Relaxed surfaces of RuSi (Pm-3m)

Miller indices refer to the conventional cell with roughly a = 2.9 Å. A slab's termination, or an adsorbate's site, needn't be the most stable one. Unless it was free, the lattice is the bulk crystal's, which may come from another functional.

A (110) slab with H added as an adsorbate (HRu8Si8), relaxed in RPBE with the first 8 atoms held:
17
Lattice="2.9495 4.1712 0 -2.9495 4.1712 0 0 0 20.6769" pbc="T T F"
Si -1.475 4.171 5.949
Si 1.475 4.171 5.949
Ru 0 2.086 6.043
Ru 0 6.257 6.043
Si -1.475 2.086 8.004
Si 1.475 2.086 8.004
Ru 0 0 8.095
Ru 0 4.171 8.095
Ru 0 2.086 10.103
Ru 0 6.257 10.103
Si -1.475 4.171 10.169
Si 1.475 4.171 10.159
Si -1.475 2.174 12.197
Ru 0.088 4.171 12.174
Ru 2.862 4.171 12.174
Si -1.475 6.168 12.197
H 1.475 4.171 13.428
